Relaxed surfaces of Fe3Pt (Pm-3m)

Miller indices refer to the conventional cell with roughly a = 3.7 Å. A slab's termination, or an adsorbate's site, needn't be the most stable one. Unless it was free, the lattice is the bulk crystal's, which may come from another functional.

A (111) slab with CO added as an adsorbate (1 C, 36 Fe, 1 O and 12 Pt atoms, net moment 113.4 μB), relaxed in r2SCAN with the first 24 atoms held:
50
Lattice="7.9461 4.5877 0 0 9.1754 0 0 0 20.708" pbc="T T F"
Fe 1.314 0.758 5.845
Fe 2.649 3.071 5.845
Fe 1.335 5.346 5.845
Fe 3.962 5.346 5.845
Fe 6.633 5.346 5.845
Fe 0 7.659 5.845
Fe 5.297 7.659 5.845
Fe 3.984 9.934 5.845
Fe 6.611 9.934 5.845
Pt 0 3.058 5.902
Pt 5.297 3.058 5.902
Pt 2.649 7.646 5.902
Fe 0 1.504 8.027
Pt 2.649 1.529 7.987
Fe 1.346 3.836 8.027
Fe 3.952 3.836 8.027
Fe 6.643 3.836 8.027
Pt 0 6.117 7.987
Fe 2.649 6.092 8.027
Pt 5.297 6.117 7.987
Fe 1.303 8.423 8.027
Fe 3.995 8.423 8.027
Fe 6.6 8.423 8.027
Fe 5.297 10.68 8.027
Fe 1.488 2.202 10.179
Fe 0.126 4.539 10.167
Pt 2.771 4.502 10.225
Fe 5.445 4.517 10.16
Fe 1.46 6.794 10.16
Fe 4.134 6.782 10.169
Fe 6.733 6.803 10.165
Pt 0.138 9.117 10.224
Fe 2.782 9.108 10.173
Pt 5.394 9.122 10.23
Fe 4.095 11.391 10.174
Fe 6.785 11.385 10.168
Pt 0.252 2.92 12.275
Fe 4.307 5.167 12.284
Fe 0.333 7.458 12.284
Pt 2.947 7.451 12.282
Fe 5.576 7.489 12.306
Fe 6.901 9.787 12.306
Pt 5.619 12.081 12.282
Fe 2.945 2.895 12.355
Fe 1.612 5.17 12.407
Fe 6.931 5.203 12.406
Fe 1.621 9.773 12.353
Fe 4.217 9.805 12.492
C 3.051 10.479 13.816
O 2.716 10.669 14.93

A (111) slab with O added as an adsorbate (36 Fe, 1 O and 12 Pt atoms, net moment 114.7 μB), relaxed in r2SCAN with the first 24 atoms held:
49
Lattice="7.9461 4.5877 0 0 9.1754 0 0 0 20.708" pbc="T T F"
Fe 1.314 0.758 5.845
Fe 2.649 3.071 5.845
Fe 1.335 5.346 5.845
Fe 3.962 5.346 5.845
Fe 6.633 5.346 5.845
Fe 0 7.659 5.845
Fe 5.297 7.659 5.845
Fe 3.984 9.934 5.845
Fe 6.611 9.934 5.845
Pt 0 3.058 5.902
Pt 5.297 3.058 5.902
Pt 2.649 7.646 5.902
Fe 0 1.504 8.027
Pt 2.649 1.529 7.987
Fe 1.346 3.836 8.027
Fe 3.952 3.836 8.027
Fe 6.643 3.836 8.027
Pt 0 6.117 7.987
Fe 2.649 6.092 8.027
Pt 5.297 6.117 7.987
Fe 1.303 8.423 8.027
Fe 3.995 8.423 8.027
Fe 6.6 8.423 8.027
Fe 5.297 10.68 8.027
Fe 1.213 2.213 10.186
Fe 3.811 2.2 10.191
Pt 2.531 4.504 10.233
Fe 5.165 4.535 10.159
Pt 7.837 4.525 10.22
Fe 1.164 6.787 10.156
Fe 3.845 6.796 10.151
Fe 6.46 6.79 10.156
Fe 2.523 9.119 10.186
Pt 5.166 9.115 10.233
Fe 7.808 9.108 10.151
Fe 6.51 11.381 10.159
Pt 5.077 2.931 12.271
Fe 0.999 5.172 12.282
Fe 6.327 5.204 12.299
Pt 2.361 7.442 12.267
Fe 4.978 7.454 12.282
Pt 7.626 7.499 12.267
Fe 7.671 12.052 12.299
Fe 1.009 0.583 12.45
Fe 2.371 2.946 12.396
Fe 3.696 5.188 12.403
Fe 3.737 9.756 12.396
Fe 6.341 9.782 12.403
O 2.393 1.382 13.448

A (111) slab (36 Fe and 12 Pt atoms, net moment 114.1 μB), relaxed in r2SCAN with the first 24 atoms held:
48
Lattice="7.9461 4.5877 0 0 9.1754 0 0 0 20.708" pbc="T T F"
Fe 1.314 0.758 5.845
Fe 2.649 3.071 5.845
Fe 1.335 5.346 5.845
Fe 3.962 5.346 5.845
Fe 6.633 5.346 5.845
Fe 0 7.659 5.845
Fe 5.297 7.659 5.845
Fe 3.984 9.934 5.845
Fe 6.611 9.934 5.845
Pt 0 3.058 5.902
Pt 5.297 3.058 5.902
Pt 2.649 7.646 5.902
Fe 0 1.504 8.027
Pt 2.649 1.529 7.987
Fe 1.346 3.836 8.027
Fe 3.952 3.836 8.027
Fe 6.643 3.836 8.027
Pt 0 6.117 7.987
Fe 2.649 6.092 8.027
Pt 5.297 6.117 7.987
Fe 1.303 8.423 8.027
Fe 3.995 8.423 8.027
Fe 6.6 8.423 8.027
Fe 5.297 10.68 8.027
Fe 1.196 2.209 10.168
Fe 3.804 2.196 10.179
Pt 2.526 4.518 10.218
Fe 5.159 4.52 10.17
Pt 7.826 4.518 10.22
Fe 1.151 6.782 10.18
Fe 3.838 6.797 10.165
Fe 6.449 6.781 10.18
Fe 2.51 9.106 10.168
Pt 5.176 9.105 10.218
Fe 7.806 9.101 10.165
Fe 6.494 11.383 10.17
Fe 2.326 2.857 12.313
Pt 4.994 2.883 12.298
Fe 0.984 5.172 12.31
Fe 6.284 5.171 12.316
Fe 4.971 7.441 12.31
Pt 2.344 7.471 12.297
Pt 7.642 7.47 12.297
Fe 3.637 9.761 12.313
Fe 7.62 12.032 12.316
Fe 1.007 0.581 12.419
Fe 3.65 5.167 12.418
Fe 6.3 9.753 12.418

A (111) slab with FePt3 beyond the crystal's formula (13 Fe and 7 Pt atoms, net moment 42.3 μB), relaxed in r2SCAN:
20
Lattice="5.2974 0 0 2.6487 4.5877 0 0 0 22.8706" pbc="T T F"
Fe 3.86 0.691 7.04
Fe 2.528 2.997 7.04
Pt 5.181 2.991 7.135
Pt 1.169 0.675 7.154
Fe 6.806 3.929 9.183
Pt 2.758 1.593 9.265
Fe 5.426 1.636 9.318
Fe 4.13 3.882 9.318
Pt 0 0 11.435
Fe 2.649 0 11.435
Fe 1.324 2.294 11.435
Fe 3.973 2.294 11.435
Fe 3.816 0.706 13.553
Fe 2.52 2.952 13.553
Pt 5.188 2.995 13.606
Fe 1.14 0.658 13.688
Pt 2.765 1.596 15.735
Pt 6.777 3.912 15.717
Fe 5.418 1.59 15.83
Fe 4.086 3.897 15.83

A (111) slab with Pt8 beyond the crystal's formula (24 Fe and 16 Pt atoms, net moment 79.7 μB), relaxed in r2SCAN:
40
Lattice="5.2974 0 0 0 9.1754 0 0 0 22.8706" pbc="T T F"
Fe 5.243 1.618 7.043
Pt 3.967 3.877 7.008
Pt 2.605 1.596 7.095
Fe 1.329 3.914 7.098
Pt 2.562 6.16 7.056
Pt 5.22 6.201 7.116
Fe 3.816 8.461 7.077
Pt 1.121 8.562 7.182
Fe 4.174 0.719 9.151
Fe 2.667 3.125 9.207
Fe 3.903 5.335 9.188
Fe 1.52 0.87 9.327
Pt 0.02 3.094 9.256
Fe 1.287 5.446 9.306
Fe 0.086 7.639 9.312
Pt 2.728 7.68 9.355
Fe 3.835 2.239 11.297
Pt 0 0 11.435
Fe 2.649 0 11.435
Fe 1.206 2.366 11.442
Fe 0 4.588 11.435
Pt 2.649 4.588 11.435
Fe 4.091 6.81 11.429
Fe 1.462 6.937 11.574
Pt 2.57 1.495 13.515
Fe 3.777 8.305 13.543
Fe 5.211 1.537 13.559
Fe 4.01 3.73 13.565
Pt 5.277 6.081 13.615
Fe 1.394 3.84 13.683
Fe 2.63 6.051 13.663
Fe 1.123 8.456 13.719
Pt 4.176 0.613 15.688
Fe 1.481 0.714 15.794
Pt 0.077 2.975 15.754
Pt 2.735 3.016 15.814
Fe 3.968 5.262 15.773
Fe 0.054 7.557 15.828
Pt 2.693 7.58 15.776
Pt 1.33 5.298 15.863

A (111) slab with Fe2Pt6 beyond the crystal's formula (11 Fe and 9 Pt atoms, net moment 36.6 μB), relaxed in r2SCAN:
20
Lattice="5.2974 0 0 2.6487 4.5877 0 0 0 22.8706" pbc="T T F"
Pt 1.31 0.76 7.025
Pt 3.988 0.76 7.025
Fe 2.649 3.07 7.08
Pt 5.297 3.065 7.083
Fe 5.297 1.528 9.185
Fe 3.964 3.893 9.229
Fe 6.63 3.893 9.229
Pt 2.649 1.605 9.327
Pt 0 0 11.435
Fe 2.649 0 11.435
Fe 1.324 2.294 11.435
Fe 3.973 2.294 11.435
Pt 5.297 2.982 13.544
Fe 1.316 0.694 13.642
Fe 3.982 0.694 13.642
Fe 2.649 3.059 13.685
Pt 2.649 1.523 15.788
Fe 5.297 1.518 15.791
Pt 3.959 3.827 15.846
Pt 6.636 3.827 15.846

A (111) slab with Pt8 beyond the crystal's formula (9 Fe and 11 Pt atoms, net moment 31.5 μB), relaxed in r2SCAN:
20
Lattice="5.2974 0 0 2.6487 4.5877 0 0 0 22.8706" pbc="T T F"
Pt 1.316 0.76 6.99
Pt 3.981 0.76 6.99
Pt 2.649 3.068 6.99
Pt 5.297 3.058 7.039
Fe 5.297 1.5 9.168
Fe 3.948 3.838 9.168
Fe 6.647 3.838 9.168
Pt 2.649 1.529 9.385
Pt 0 0 11.435
Fe 2.649 0 11.435
Fe 1.324 2.294 11.435
Fe 3.973 2.294 11.435
Pt 5.297 3.058 13.486
Fe 1.299 0.75 13.702
Fe 3.998 0.75 13.702
Fe 2.649 3.088 13.702
Pt 2.649 1.529 15.831
Pt 5.297 1.52 15.88
Pt 3.965 3.828 15.88
Pt 6.63 3.828 15.88

A (311) slab (30 Fe and 10 Pt atoms, net moment 95.3 μB), relaxed in r2SCAN:
40
Lattice="5.2974 0 0 2.6487 8.7847 0 0 0 24.3847" pbc="T T F"
Fe 2.649 6.373 7.139
Pt 5.297 6.561 7.181
Fe 1.409 1.973 7.311
Fe 3.884 1.972 7.312
Pt 2.646 4.073 8.137
Fe 5.295 4.174 8.065
Fe 3.929 8.394 8.276
Fe 6.665 8.394 8.277
Fe 2.647 1.635 9.412
Pt 5.296 1.664 9.382
Fe 3.925 6.12 9.376
Fe 6.667 6.119 9.377
Fe 1.299 3.694 10.411
Fe 3.997 3.694 10.411
Pt 5.297 8.032 10.561
Fe 2.648 8.093 10.654
Fe 1.331 1.264 11.602
Fe 3.967 1.264 11.602
Pt 2.648 5.568 11.645
Fe 5.297 5.629 11.678
Fe 2.649 3.156 12.706
Pt 5.298 3.217 12.739
Fe 3.979 7.521 12.782
Fe 6.615 7.52 12.782
Fe 5.298 0.692 13.731
Pt 2.65 0.753 13.823
Fe 3.95 5.091 13.973
Fe 6.647 5.09 13.973
Fe 1.28 2.665 15.008
Fe 4.021 2.664 15.009
Pt 2.65 7.121 15.003
Fe 5.299 7.15 14.972
Fe 1.281 0.391 16.108
Fe 4.017 0.39 16.109
Pt 5.3 4.712 16.248
Fe 2.651 4.611 16.32
Fe 4.062 6.812 17.073
Fe 6.537 6.812 17.074
Pt 2.649 2.223 17.204
Fe 5.297 2.412 17.245

A (221) slab (27 Fe and 9 Pt atoms, net moment 85.1 μB), relaxed in r2SCAN with the first 16 atoms held:
36
Lattice="5.2974 0 0 2.6487 7.9461 0 0 0 24.8332" pbc="T T F"
Pt 2.649 6.18 10.232
Fe 5.297 6.18 10.232
Fe 1.324 3.973 10.856
Fe 3.973 3.973 10.856
Fe 2.649 1.766 11.48
Pt 5.297 1.766 11.48
Fe 3.973 7.505 12.104
Fe 6.622 7.505 12.104
Fe 2.649 5.297 12.729
Pt 5.297 5.297 12.729
Fe 1.324 3.09 13.353
Fe 3.973 3.09 13.353
Pt 2.649 0.883 13.977
Fe 5.297 0.883 13.977
Fe 3.973 6.622 14.602
Fe 6.622 6.622 14.602
Fe 1.262 1.143 7.379
Fe 4.035 1.143 7.379
Fe 2.649 6.906 7.773
Pt 5.297 6.951 7.801
Fe 3.989 4.802 8.32
Fe 6.606 4.802 8.32
Pt 2.649 2.705 8.879
Fe 5.297 2.706 8.984
Fe 1.323 0.45 9.641
Fe 3.974 0.45 9.641
Fe 5.297 4.324 15.117
Pt 2.649 4.375 15.204
Fe 1.346 2.164 15.94
Fe 3.952 2.164 15.94
Fe 2.649 0.088 16.522
Pt 5.297 0.05 16.456
Fe 3.972 5.855 16.96
Fe 6.623 5.855 16.96
Pt 5.297 3.705 17.559
Fe 2.649 3.629 17.651

A (211) slab (42 Fe and 14 Pt atoms, net moment 132.5 μB), relaxed in r2SCAN:
56
Lattice="5.2974 0 0 0 12.9759 0 0 0 24.9246" pbc="T T F"
Fe 1.283 0.146 7.556
Fe 4.014 0.146 7.556
Fe 2.649 8.731 7.911
Pt 0 8.934 7.911
Pt 0 2.309 8.05
Fe 2.649 2.373 8.121
Fe 1.33 4.485 8.505
Fe 3.968 4.485 8.505
Fe 1.364 10.896 8.758
Fe 3.934 10.896 8.758
Pt 2.649 6.558 9.146
Fe 0 6.658 9.077
Fe 0 0.045 9.735
Pt 2.649 0.051 9.684
Fe 1.357 8.733 10.129
Fe 3.94 8.733 10.129
Fe 1.316 2.222 10.248
Fe 3.981 2.222 10.248
Fe 2.649 4.294 10.705
Pt 0 4.441 10.727
Pt 0 10.806 11.11
Fe 2.649 10.853 11.113
Fe 1.337 6.564 11.461
Fe 3.96 6.564 11.461
Fe 1.319 12.949 11.951
Fe 3.978 12.949 11.951
Fe 0 2.163 12.462
Pt 2.649 2.163 12.462
Fe 0 8.651 12.462
Pt 2.649 8.651 12.462
Fe 1.319 4.352 12.973
Fe 3.978 4.352 12.973
Fe 1.337 10.737 13.463
Fe 3.96 10.737 13.463
Fe 2.649 6.448 13.812
Pt 0 6.496 13.814
Fe 2.649 0.032 14.22
Pt 0 12.861 14.198
Fe 1.316 2.104 14.676
Fe 3.981 2.104 14.676
Fe 1.357 8.569 14.795
Fe 3.94 8.569 14.795
Fe 0 4.28 15.19
Pt 2.649 4.275 15.24
Fe 0 10.643 15.847
Pt 2.649 10.743 15.779
Fe 1.364 6.405 16.166
Fe 3.934 6.405 16.166
Fe 1.33 12.816 16.419
Fe 3.968 12.816 16.419
Fe 2.649 1.953 16.803
Pt 0 2.017 16.875
Pt 0 8.367 17.014
Fe 2.649 8.57 17.014
Fe 1.283 4.179 17.369
Fe 4.014 4.179 17.369

A (211) slab (21 Fe and 7 Pt atoms, net moment 66.6 μB), relaxed in r2SCAN with the first 12 atoms held:
28
Lattice="5.2974 0 0 0 6.488 0 0 0 24.16" pbc="T T F"
Fe 0 0 10.168
Pt 2.649 0 10.168
Fe 1.324 2.163 10.933
Fe 3.973 2.163 10.933
Pt 0 4.325 11.698
Fe 2.649 4.325 11.698
Fe 1.324 0 12.462
Fe 3.973 0 12.462
Fe 0 2.163 13.227
Pt 2.649 2.163 13.227
Fe 1.324 4.325 13.992
Fe 3.973 4.325 13.992
Pt 2.649 4.37 7.207
Fe 0 4.244 7.315
Fe 1.292 6.404 7.987
Fe 4.006 6.404 7.987
Fe 2.649 2.125 8.467
Pt 0 2.077 8.565
Fe 1.327 4.242 9.451
Fe 3.971 4.242 9.451
Pt 0 0.039 14.738
Fe 2.649 0.062 14.736
Fe 1.3 2.268 15.554
Fe 3.997 2.268 15.554
Pt 2.649 4.384 16.259
Fe 0 4.397 16.399
Fe 1.383 0.113 16.872
Fe 3.914 0.113 16.872

A (210) slab (21 Fe and 7 Pt atoms, net moment 66.3 μB), relaxed in r2SCAN with the first 12 atoms held:
28
Lattice="3.7458 0 0 0 8.3759 0 0 0 25.1087" pbc="T T F"
Fe 1.873 0 10.46
Fe 0 4.188 10.46
Fe 1.873 2.513 11.298
Pt 0 6.701 11.298
Fe 0 0.838 12.136
Fe 1.873 5.026 12.136
Pt 0 3.35 12.973
Fe 1.873 7.538 12.973
Fe 1.873 1.675 13.811
Fe 0 5.863 13.811
Pt 0 0 14.648
Fe 1.873 4.188 14.648
Fe 0 2.578 7.301
Fe 1.873 6.664 7.332
Fe 1.873 0.887 7.927
Pt 0 5.074 7.971
Fe 0 7.676 8.674
Fe 1.873 3.422 8.753
Pt 0 1.694 9.65
Fe 1.873 5.96 9.629
Fe 0 2.454 15.421
Fe 1.873 6.664 15.438
Fe 1.873 0.666 16.367
Pt 0 4.961 16.422
Fe 1.873 3.193 16.935
Fe 0 7.564 17.185
Fe 1.873 6.002 17.745
Pt 0 1.639 17.876
